Relaxed structures: amorphous Si0.7Er0.3O1.59N0.18 on GaN

The learned potential PET-MAD made the insulator by melting and quenching. DFT then relaxed each cell, the stacks only partly.

A cell of the glass alone (Er12N6O65Si28), relaxed in r2SCAN:
111
Lattice="11.9092 -0.1748 -0.4437 -0.1748 11.5219 -0.1022 -0.4437 -0.1022 11.3814" pbc="T T T"
O 7.514 6.531 -0.341
Si 6.161 7.323 -0.108
Si 10.944 5.448 -0.012
O 2.192 10.658 0.087
Si 4.638 3.742 0.212
N 6.355 9.027 0.307
O 5.214 2.269 0.518
O 10.584 6.905 0.577
O 1.823 2.081 0.781
Si 6.289 1.204 1.157
O 11.138 4.362 1.203
Er 10.485 2.284 1.325
O 3.857 9.077 1.286
O 4.466 4.579 1.537
O 5.604 7.095 1.451
O 0.821 8.621 1.491
O 7.644 2.153 1.611
Si 11.338 7.908 1.58
Si 5.391 8.765 1.692
O 10.309 9.138 1.872
Si 1.978 1.847 2.344
Er 2.118 10.063 2.282
O 5.677 0.495 2.443
O 0.392 1.48 2.818
O 2.837 0.632 2.876
O 7.885 9.87 2.895
O 2.516 3.21 3.005
O 9.568 3.228 3.025
O 11.573 7.036 2.951
Si 9.455 9.915 3.012
O 10.278 -0.043 3.134
Si 8.038 2.715 3.102
Er 4.78 5.878 3.112
O 5.535 8.901 3.3
O 7.09 3.982 3.633
Er 11.002 5.038 3.582
O 3.468 7.363 3.86
Si -0.105 0.433 4.102
O 8.016 1.435 4.056
O 9.131 5.764 4.091
O 3.347 9.971 4.097
O 0.495 10.547 4.054
O 6.6 6.522 4.227
Er 4.504 0.397 4.45
Si 4.221 8.66 4.394
Si 7.67 5.346 4.458
O 9.684 9.144 4.459
Si 2.807 3.494 4.573
O 3.895 4.68 4.735
Er 7.323 8.845 4.759
O 1.291 3.75 5.101
Er -0.301 8.489 5.219
O 6.404 10.879 5.177
Si 7.356 0.782 5.36
O -0.033 1.433 5.378
O 3.571 2.293 5.362
O 11.576 6.095 5.426
O 6.104 1.752 5.685
O 5.014 8.642 5.79
Er 5.431 3.705 5.978
O 7.386 4.811 6.006
O 11.219 3.605 6.101
Si 0.525 2.745 6.218
O 8.558 0.594 6.42
O 3.822 11.369 6.472
Si 11.153 5.175 6.727
O 7.557 9.011 6.992
O -0.288 8.944 7.192
O 1.549 2.341 7.346
Er 5.407 10.232 7.307
Si 8.313 4.585 7.423
N 9.687 5.424 7.402
O 8.281 2.938 7.457
Er 3.515 1.531 7.736
Si 8.833 1.452 7.758
N 4.733 3.756 8.027
O 10.396 1.414 8.142
O 0.475 5.562 8.287
Si 11.264 8.984 8.263
Si 8.243 8.933 8.451
O 9.756 9.583 8.518
O 5.482 0.702 8.554
N 7.2 5.046 8.688
O 8.04 0.719 8.955
O 8.399 7.467 9.111
O 11.363 7.609 9.122
Si 5.974 3.947 9.191
O 0.659 10.072 9.238
Er 3.402 5.32 9.298
O 7.078 9.725 9.347
O 4.534 9.843 9.544
Si 6.611 1.084 9.638
Si 0.389 6.479 9.641
Si 10.91 1.622 9.664
O 2.064 1.004 9.829
Si 8.05 6.045 9.787
O 1.943 6.956 9.813
O 6.658 2.662 9.891
O 0.225 2.866 10.035
O 4.496 7.073 10.22
Si 0.928 11.272 10.3
O 9.219 5.103 10.411
N 2.84 3.615 10.544
O 5.171 4.548 10.543
Er 2.894 8.804 10.543
Si 5.914 10.087 10.46
Si 1.673 2.463 10.62
O -0.347 0.402 10.71
O 9.789 2.079 10.689
O -0.053 5.601 10.925
N 6.338 0.183 11.107

A cell of the glass alone (Er12N6O65Si28), relaxed in r2SCAN:
111
Lattice="11.5636 -0.1385 -0.1017 -0.1385 11.5558 0.2849 -0.1017 0.2849 11.2011" pbc="T T T"
O 10.429 0.479 -0.02
Si 4.695 2.506 0.434
O 8.292 4.864 0.43
O 10.873 6.017 0.445
N 0.608 3.585 0.464
O 0.187 8.538 0.618
Si 7.645 3.422 0.694
O 2.443 10.632 0.784
O 6.091 3.169 0.95
O 3.594 3.633 0.875
O 4.455 0.998 0.989
O 9.061 7.614 1.116
O 2.464 6.655 1.167
Si 10.635 7.45 1.202
O 1.999 1.307 1.52
O 5.127 7.254 1.491
Si 3.161 0.181 1.617
Si 10.483 0.469 1.575
Er 10.373 4.211 1.573
Si 1.085 2.581 1.676
O 6.883 10.174 1.72
Er 7.083 7.915 1.848
O 11.154 1.965 2.124
O 8.428 3.078 2.107
Si 3.722 6.896 2.123
O 8.95 0.583 2.323
Er 1.21 9.356 2.371
Si 3.483 3.937 2.466
N 11.229 10.796 2.582
O 11.135 7.504 2.821
O 1.907 3.524 2.874
O 4.329 2.683 3.051
N 4.033 5.407 3.119
O 3.246 8.177 3.149
Si 8.435 1.878 3.246
N 3.006 10.822 3.274
O 6.782 1.528 3.477
N 11.066 4.846 3.454
O 6.697 6.322 3.766
O 7.882 8.535 3.826
Si 3.866 9.556 3.924
Er 7.328 10.589 3.87
Si 10.8 6.378 4.027
Si 5.555 2.453 4.054
O 5.428 9.724 4.093
Si 5.37 5.451 4.3
Si 11.227 10.81 4.254
O 6.019 3.93 4.483
N 9.173 2.078 4.648
O 9.301 6.56 4.63
Si 7.803 7.19 4.732
O 0.126 0.855 4.762
O 0.599 9.701 4.841
O 9.675 10.51 4.779
Er 1.075 4.373 4.852
O 4.788 1.646 5.219
Si 10.541 1.646 5.432
O 0.346 6.665 5.361
O 3.354 9.164 5.504
O 4.82 5.987 5.684
O 11.31 2.982 5.988
O 7.279 7.243 6.218
O 7.651 11.024 6.179
Si 9.216 10.711 6.332
Er 1.259 8.405 6.378
Si 4.292 1.077 6.6
O 10.139 0.49 6.667
O 2.744 1.073 6.995
O 1.64 4.823 6.973
Si 3.946 9.669 6.956
O 4.769 11.109 6.994
O 9.788 9.379 7.062
Er 10.866 4.674 7.484
Er 5.712 6.724 7.493
O 2.436 10.059 7.551
O 5.202 1.86 7.708
O 4.751 8.56 7.689
O 9.859 6.651 7.753
Er 6.927 0.128 7.931
O 4.218 4.429 7.965
Si 10.223 8.189 8.075
Si 2.645 5.017 8.239
O 0.264 8.378 8.32
O 8.449 1.718 8.356
O 7.375 9.724 8.418
Si 2.08 11.471 8.377
Si 5.095 3.231 8.615
O 6.615 3.762 8.646
O 9.07 4.314 8.744
O 2.739 6.542 8.69
O 0.594 11.626 8.828
O 11.375 2.896 8.957
Er 10.574 0.96 9.083
Si 8.069 3.105 9.074
O 7.221 7.068 9.243
O 2.189 4.033 9.463
O 0.057 5.507 9.514
O 9.368 8.433 9.504
Si 7.665 8.61 9.48
O 3.201 11.507 9.558
O 4.608 2.736 10.038
Si 0.661 4.047 10.038
Er 9.2 6.144 9.955
O 2.617 9.013 10.21
O 6.674 11.698 10.342
Er 1.434 7.347 10.411
O 8.042 2.778 10.674
Si 3.245 10.346 10.725
O 7.033 9.094 10.902
O 4.729 10.233 11.308
Si 6.314 10.548 11.368

A cell of the glass alone (Er12N6O65Si28), relaxed in r2SCAN:
111
Lattice="11.5182 0.2703 -0.0007 0.2703 11.877 0.0307 -0.0007 0.0307 11.7593" pbc="T T T"
O 3.134 1.362 0.005
O 3.189 4.209 0.083
N 6.643 5.542 0.067
Er 0.684 9.337 0.088
O 5.198 7.911 0.198
O 10.03 9.381 0.43
Er 10.516 5.378 0.647
Er 4.195 11.345 0.676
O 10.122 1.746 0.787
O 7.858 10.469 1.148
O 3.27 6.59 1.236
Si 2.735 5.073 1.398
Si 7.061 11.878 1.384
N 1.074 5.067 1.592
O 8.925 6.734 1.648
Si 4.4 7.683 1.598
Si 9.35 10.099 1.683
O 3.754 9.139 1.847
O 7.835 1.063 1.971
Si 9.478 1.06 2.118
O 1.138 9.277 2.132
O 10.218 11.38 2.069
O 5.802 11.502 2.335
O 10.503 4.036 2.395
Er 6.923 5.657 2.496
O 3.576 4.366 2.61
Si 0.551 3.998 2.76
O 5.411 7.243 2.753
Si 2.493 9.762 2.782
O 3.045 11.29 2.76
O 9.204 9.114 2.948
O 1.555 2.737 2.966
Si 9.148 7.514 3.098
O 4.09 1.824 3.344
O 9.894 1.619 3.528
Si 3.105 3.052 3.468
O 10.576 7.019 3.655
O 7.86 4.036 3.84
O 7.876 7.07 3.965
Er 4.661 11.785 4.092
O 0.293 4.56 4.339
O 2.723 9.286 4.313
Er 9.839 3.391 4.492
O 5.851 5.371 4.544
O 1.544 6.901 4.535
Si 0.147 6.16 4.677
O 2.953 3.531 5.005
Si 6.865 4.285 5.109
Er 5.81 7.508 5.107
Si 2.442 8.024 5.337
O 5.831 9.85 5.317
O 6.147 2.929 5.59
O 3.852 7.429 5.731
O 6.333 0.369 5.897
O 4.085 1.488 6.246
O 11.007 6.427 6.154
O 10.449 2.572 6.356
Si 2.989 2.745 6.4
O 7.814 4.772 6.354
Si 6.395 10.722 6.532
Si 5.694 1.734 6.564
O 1.55 8.546 6.554
O 1.585 2 6.706
O 10.03 8.779 6.977
O 7.767 10.188 7.206
Si 0.12 2.206 7.37
N 6.335 6.804 7.37
Si 10.321 7.212 7.359
O 3.46 3.734 7.543
Si 7.611 5.676 7.726
O 5.292 11.004 7.691
O 9.029 6.471 7.905
Si 9.171 9.839 7.91
O 10.174 11.147 7.967
O 6.041 2.087 8.084
O 0.172 3.549 8.315
Er 0.906 9.322 8.286
O 2.677 10.568 8.444
O 0.072 0.95 8.481
O 11.398 7.356 8.578
Er 5.029 4.301 8.748
Si 5.672 7.508 8.723
O 4.68 8.77 8.689
Si 4.272 10.347 8.773
N 7.221 4.73 9.078
Si 10.666 12.143 9.206
O 9.099 9.224 9.367
O 4.831 6.377 9.726
Si 0.651 3.693 9.83
N 9.262 1.19 9.972
Si 0.566 6.814 10.044
O 6.776 7.722 10.002
O 11.713 11.135 10.01
Er 1.935 0.183 10.064
Er 6.881 1.795 10.139
O 1.986 2.758 10.064
O 1.019 5.251 10.137
O 1.546 8.105 10.078
O 4.378 11.152 10.161
O 4.765 2.909 10.327
Si 7.786 4.821 10.702
O 9.103 5.807 10.759
O 10.958 3.502 10.857
Si 5.826 6.77 11.045
Er 8.884 7.958 11.017
Si 9.622 2.402 11.126
Si 3.341 2.827 11.1
N 8.193 3.279 11.274
O 11.1 7.332 11.293
O 6.131 0.508 11.716
O 2.223 10.818 11.725

A cell of the glass alone (Er12N6O65Si28), relaxed in r2SCAN:
111
Lattice="11.4701 0.1524 0.0078 0.1524 11.4682 -0.064 0.0078 -0.064 11.5311" pbc="T T T"
Er 1.509 0.922 0.265
Si 9.494 10.88 0.297
Er 4.858 1.922 0.394
Si 6.523 4.513 0.404
O 2.928 5.974 0.747
O 11.025 11.009 0.745
N 7.402 3.019 0.819
O 0.507 6.983 1.013
O 0.057 2.098 1.198
O 8.52 10.047 1.223
O 2.52 10.59 1.224
Er 0.868 9.356 1.444
O 2.955 2.243 1.456
Er 4.59 10.02 1.455
O 0.778 4.583 1.65
O 6.128 5.374 1.698
Si 1.635 5.919 1.652
O 5.758 8.105 1.82
O 9.676 3.954 2.041
Si 11.268 3.531 2.076
Si 8.367 3.012 2.304
Si 5.871 6.692 2.578
N 4.516 0.663 2.695
O 8.82 1.457 2.668
Er 7.782 8.97 2.854
Si 3.402 1.942 3
O 1.957 6.472 3.173
O 7.55 3.64 3.53
O 7.198 6.871 3.491
O 0.358 9.24 3.457
O 6.175 10.193 3.453
O 4.606 6.353 3.569
O 4.184 3.15 3.746
O 0.084 3.2 3.67
O 9.613 7.962 3.743
O 9.366 10.492 3.829
Si 9.49 0.648 3.922
O 2.109 1.471 3.901
Si 5.296 0.058 4.044
O 11.086 0.793 3.978
O 3.335 8.629 3.967
Si 3.204 6.968 4.05
Si 10.473 9.247 4.252
Si 0.619 1.854 4.383
Er 5.953 3.382 4.837
Er 8.673 6.189 4.825
N 6.094 1.109 5.071
O 4.287 10.87 5.14
O 8.856 1.239 5.295
Si 3.304 9.583 5.288
O 2.988 6.679 5.658
O 1.847 10.008 5.764
O 0.459 2.072 5.956
O 7.19 5.011 5.971
N 10.653 9.278 5.965
Si 7.455 1.069 6.058
O 8.28 7.816 6.058
O 4.092 8.824 6.567
O 10.494 6.684 6.816
Si 9.668 8.091 6.807
Si 0.588 9.653 6.772
O 1.578 4.329 6.852
O 5.363 6.503 6.902
Si 3.936 7.187 6.921
O 7.083 2.402 6.967
O 7.486 11.239 6.953
Si 0.965 2.917 7.237
Er 5.317 11.07 7.222
Si 6.552 5.492 7.369
O 0.353 11.024 7.623
Er 0.971 6.131 7.733
O 1.093 8.484 7.772
N 1.93 1.708 8.088
O 4.752 1.813 8.118
O 11.11 3.439 8.195
O 5.891 4.216 8.163
O 9.36 1.39 8.273
O 3.151 6.958 8.297
O 9.369 8.728 8.3
Si 6.225 2.633 8.369
O 7.557 6.174 8.432
Si 0.961 0.461 8.807
O 4.075 10.645 8.853
Si 3.294 2.281 8.966
Er 8.358 11.283 8.953
Si 10.255 2.397 9.112
O 3.266 3.857 9.062
O 6.446 10.232 9.116
Er 2.606 9.049 9.386
N 6.881 1.939 9.741
O 11.415 1.453 9.824
O 1.22 6.034 9.932
Si 9.285 8.391 9.886
O 1.745 10.976 9.852
Si 7.021 6.507 9.956
O 5.452 6.621 9.993
Si 5.144 10.29 10.081
O 9.376 3.074 10.31
Er 3.693 5.478 10.306
O 3.323 1.609 10.443
O 10.406 7.375 10.413
O 7.858 7.848 10.37
O 9.505 9.936 10.387
O 4.346 9.083 10.82
Si 8.083 2.244 10.885
Si 0.482 7.087 10.886
O 1.178 8.536 10.855
O 7.498 5.302 10.957
O 8.654 0.705 11.23
O 5.144 3.955 11.276
O 5.44 11.241 11.381

A cell of the glass alone (Er12N6O65Si28), relaxed in r2SCAN:
111
Lattice="11.1117 -0.1805 0.0325 -0.1805 11.8111 -0.089 0.0325 -0.089 11.5177" pbc="T T T"
O 9.407 11.346 0.115
Er 4.714 11.379 0.236
O 8.108 1.575 0.252
O 2.002 9.258 0.311
O 1.507 -0.026 0.351
O 0.124 4.453 0.63
Si 1.233 5.639 0.686
N 5.122 3.88 0.911
O 5.07 8.975 0.885
Si 9.285 0.843 1.037
O 10.494 1.909 1.204
O 2.754 2.223 1.272
O 2.622 4.965 1.271
Si 3.509 3.617 1.498
O 0.683 6.476 1.948
O 5.781 0.651 2.069
O 6.955 10.309 2.086
Er 0.818 8.697 2.154
Si 5.915 9.074 2.261
O 8.695 0.557 2.519
O 10.034 9.307 2.527
Si 5.618 4.095 2.581
Si 7.116 0.027 2.719
O 6.866 7.878 2.803
O 5.966 5.617 2.912
O 4.009 3.924 3.043
O 2.729 7.836 3.103
N 1.947 10.352 3.33
Er 10.339 4.417 3.357
O 4.811 9.502 3.394
O 6.509 3.098 3.454
O 1.276 3.654 3.51
O 8.495 5.635 3.535
Si 7.144 6.507 3.602
Er 2.395 5.71 3.704
Si 3.2 9.251 3.773
Si 9.806 9.342 4.11
O 0.718 1.132 4.248
O 7.123 0.232 4.32
O 3.189 1.772 4.273
Si 1.087 11.343 4.405
Si 1.759 2.419 4.459
O 9.326 3.006 4.599
O 10.888 8.172 4.6
Er 5.205 1.662 4.728
O 0.334 5.853 4.676
O 8.347 9.326 4.713
O 10.594 10.724 4.66
Er 9.511 0.886 5.043
O 3.717 5.856 5.245
O 6.831 6.54 5.241
Er 7.475 3.875 5.413
O 3.299 9.207 5.389
O 4.589 11.514 5.532
Si -0.093 7.117 5.631
Er 6.743 10.398 5.688
O 1.877 11.384 5.841
O 5.219 3.752 5.855
O 1.569 2.964 5.989
Si 3.33 10.678 6.087
O 6.994 1.826 6.345
O 9.531 6.763 6.315
Si 4.372 5.022 6.439
O 8.593 11.349 6.592
Si 6.478 7.105 6.747
O 0.974 7.271 6.795
O 6.146 8.67 6.865
O 10.201 1.479 7.217
O 8.499 4.532 7.206
O 3.12 4.6 7.44
Si 2.071 3.346 7.465
N 5.351 6.003 7.452
O 3.562 10.346 7.642
O 6.26 11.248 7.647
Si 6.631 1.056 7.744
Si 8.987 6.055 7.676
Si 9.322 0.329 7.987
N 7.563 6.854 8.142
O 2.717 2.081 8.224
O 5.233 1.647 8.307
Er 9.914 3.331 8.349
O 0.874 4.056 8.278
Er 1.271 6.276 8.589
O 10.184 5.758 8.717
N 8.039 1.242 8.801
Si 6.141 6.239 8.985
Si 3.006 9.659 8.952
O 9.926 11.281 9.031
O 2.682 8.074 9.059
Er 6.325 9.558 9.067
Si 3.961 1.957 9.27
O 1.751 10.517 9.472
O 5.494 7.493 9.782
O 4.141 3.482 9.942
O 8.228 9.49 9.945
O 6.248 5.058 10.095
O 4.234 9.798 10.063
Si 9.522 10.314 10.309
Si 7.358 1.208 10.395
O 6.454 2.525 10.421
O 9.867 2.944 10.363
O 6.354 11.614 10.474
N 3.68 0.913 10.571
O 1.215 2.29 10.776
Si 5.527 3.757 10.756
O 10.838 9.454 10.781
O 1.749 6.311 10.879
Er 3.698 7.821 11.03
Si 1.202 10.273 10.966
Si 2.3 1.281 11.445
Si 10.983 2.753 11.444

A cell of the glass alone (Er12N6O65Si28), relaxed in r2SCAN:
111
Lattice="11.5041 0.0326 -0.2034 0.0326 11.7209 0.0397 -0.2034 0.0397 11.4294" pbc="T T T"
N 7.399 4.753 0.039
O 6.919 7.54 0.039
Si 3.865 5.939 0.07
O 6.097 11.007 0.34
O 5.836 1.975 0.439
O 2.293 5.925 0.44
O 9.111 6.685 0.646
O 3.833 0.606 0.802
Si 7.497 6.209 0.816
Er 5.453 8.826 0.919
O 10.397 9.812 0.861
O 10.771 1.986 0.96
Si 5.491 0.56 1.11
O 4.523 6.959 1.135
Si 2.72 11.199 1.141
Er 6.002 3.87 1.708
O 0.17 6.695 1.722
Si 10.156 6.429 1.837
Si 1.619 5.915 1.93
O 3.265 9.849 1.888
Er 1.12 2.447 1.981
O 6.9 5.905 2.278
O 1.294 4.417 2.371
O 9.862 4.924 2.395
O 1.898 11.694 2.494
O 4.384 4.6 2.612
O 5.794 0.437 2.677
O 5.856 8.606 2.941
Er 10.179 9.902 2.905
O 2.432 6.794 3.042
O 9.652 7.46 3.042
O 9.941 0.28 3.096
Si 2.285 10.192 3.332
Er 4.932 6.425 3.353
O 0.899 9.388 3.547
O 8.17 9.786 3.562
Si 10.174 1.552 3.941
Si 9.791 4.478 3.94
O 5.642 2.638 4.022
O 9.247 2.926 3.979
O 0.242 2.125 4.051
Si 5.981 1.032 4.206
Si 6.895 9.026 4.157
Si 8.955 7.125 4.506
O 11.205 4.785 4.613
O 8.778 5.474 4.745
N 3.189 9.852 4.677
O 7.421 0.829 4.822
Er 2.011 7.704 4.88
O 6.05 5.081 4.96
N 7.444 7.639 4.964
O 4.724 0.407 5.076
O 5.944 9.824 5.246
Si 5.436 3.645 5.348
O 3.958 6.76 5.337
O 10.249 7.556 5.443
Si 4.511 10.528 5.448
O 10.44 1.286 5.597
Si 0.505 1.913 5.71
O 3.843 3.956 5.681
O 1.699 0.931 5.914
Si 3.395 5.471 6.201
N 1.76 5.813 6.175
Si 0.412 4.865 6.295
Er 8.331 1.781 6.51
N 6.311 2.977 6.636
O 0.661 3.254 6.585
Er 7.056 6.13 6.56
Si 10.281 7.179 7.057
O 4.217 10.634 7.119
N 10.798 5.551 7.247
O 9.462 3.227 7.541
Er 2.936 0.874 7.58
O 4.19 5.542 7.649
O 8.753 7.219 7.587
O 11.269 8.355 7.603
O 4.266 8.154 7.936
Si 6.141 2.378 8.195
O 7.229 1.111 8.28
Si 10.165 4.4 8.37
Si 4.64 9.651 8.397
Si 4.704 6.732 8.63
O 6.323 6.672 8.581
O 1.793 11.187 8.566
O 4.713 1.779 8.736
O 6.145 9.891 8.812
O 2.079 2.309 8.991
O 6.622 3.492 9.272
O 8.924 4.994 9.351
Si -0.14 8.606 9.423
O -0.061 3.941 9.52
O 10.828 10.146 9.637
Er 8.284 7.418 9.764
O 1.449 8.748 9.772
O 3.755 10.011 9.757
Si 2.105 10.229 9.776
O 11.14 1.523 9.879
Si 0.8 2.624 9.944
O 10.421 7.566 9.899
Er 7.118 11.338 9.934
O 3.958 6.675 10.047
Si 7.866 3.988 10.208
O 8.376 9.614 10.281
Er 3.742 2.595 10.587
O 8.736 2.648 10.556
O 9.178 0.165 10.844
Si 9.751 10.289 10.841
Si 9.933 1.646 10.978
O 1.756 10.966 11.214
O 1.644 2.713 11.363
O 4.257 4.462 11.36
